Relaxed structures: P63/mmc CuScO2(11-20) on Fd-3m Ge(100)

1 cell of CuScO2(11-20) on 4 of Ge(100), with [1-100] along [001]; the film is strained by +1.7% and −0.5% in the plane and −0.1% along its normal. The learned potential PET-MAD placed the film on the substrate, for up to three pairs of terminations. DFT then relaxed up to 6 Å on each side of the interface, with the rest of the substrate held and the rest of the film rigid, and the same atoms of each slab alone.

The strained slab of P63/mmc CuScO2(11-20) alone (24 Cu, 48 O and 24 Sc atoms), relaxed in r2SCAN+rVV10:
96
Lattice="4.0008 4.0008 0 -8.0016 8.0016 0 0 0 30.72" pbc="T T F"
O 0.546 2.186 6.634
O -2.006 4.741 6.634
O -1.878 7.763 6.633
O -4.433 10.315 6.633
Sc 0.058 0.249 6.765
Cu -0.742 3.451 6.751
Sc -3.942 4.252 6.765
Cu -3.141 9.053 6.75
Sc 2.058 2.25 8.037
Sc -1.942 6.252 8.037
O 2.666 4.303 8.188
O -3.995 5.644 8.188
O 0.111 6.86 8.188
O -6.552 8.199 8.188
Cu 1.445 5.638 8.259
Cu -5.335 6.86 8.259
O 0.675 2.287 9.749
Cu -0.625 3.568 9.723
O -1.905 4.87 9.749
O -1.978 7.636 9.749
Cu -3.255 8.94 9.725
O -4.561 10.216 9.75
Sc 0.057 0.25 9.817
Sc -3.942 4.252 9.817
Sc 2.057 2.25 11.331
Sc -1.941 6.253 11.331
O 2.671 4.295 11.366
O -3.986 5.639 11.365
Cu 1.394 5.587 11.361
Cu -5.281 6.912 11.361
O 0.104 6.866 11.365
O -6.557 8.207 11.364
Sc 0.059 0.248 12.954
O 0.676 2.289 12.955
Cu -0.606 3.586 12.954
Sc -3.94 4.252 12.954
O -1.898 4.873 12.954
O -1.983 7.632 12.954
Cu -3.268 8.926 12.952
O -4.562 10.21 12.953
Sc 2.06 2.248 14.558
O 2.676 4.29 14.559
O -3.983 5.632 14.558
Cu 1.394 5.587 14.558
Sc -1.94 6.252 14.558
Cu -5.269 6.926 14.556
O 0.102 6.873 14.558
O -6.562 8.209 14.557
Sc 0.059 0.248 16.162
O 0.676 2.289 16.163
Cu -0.606 3.586 16.162
Sc -3.94 4.252 16.162
O -1.898 4.873 16.162
O -1.983 7.632 16.162
Cu -3.268 8.926 16.16
O -4.562 10.21 16.161
Sc 2.06 2.248 17.766
O 2.676 4.29 17.767
O -3.983 5.632 17.766
Cu 1.394 5.587 17.766
Sc -1.94 6.252 17.766
Cu -5.269 6.926 17.764
O 0.102 6.873 17.766
O -6.562 8.209 17.765
Sc 0.059 0.248 19.37
O 0.676 2.289 19.371
Cu -0.606 3.586 19.37
Sc -3.94 4.252 19.37
O -1.898 4.873 19.37
O -1.983 7.632 19.37
Cu -3.268 8.926 19.369
O -4.562 10.21 19.369
Sc 2.059 2.248 20.906
Sc -1.941 6.252 20.907
O 2.681 4.287 20.963
O -3.978 5.63 20.962
Cu 1.386 5.577 20.984
Cu -5.266 6.927 20.981
O 0.096 6.875 20.962
O -6.566 8.213 20.961
O 0.667 2.298 22.539
Cu -0.574 3.616 22.484
O -1.891 4.859 22.536
O -1.991 7.644 22.54
Cu -3.308 8.885 22.485
O -4.553 10.199 22.536
Sc 0.058 0.246 22.671
Sc -3.941 4.25 22.672
Sc 2.06 2.246 23.96
Cu 1.285 5.474 23.953
Sc -1.94 6.248 23.96
Cu -5.158 7.033 23.953
O 2.553 4.187 24.086
O -3.881 5.756 24.087
O 0 6.745 24.088
O -6.439 8.309 24.086
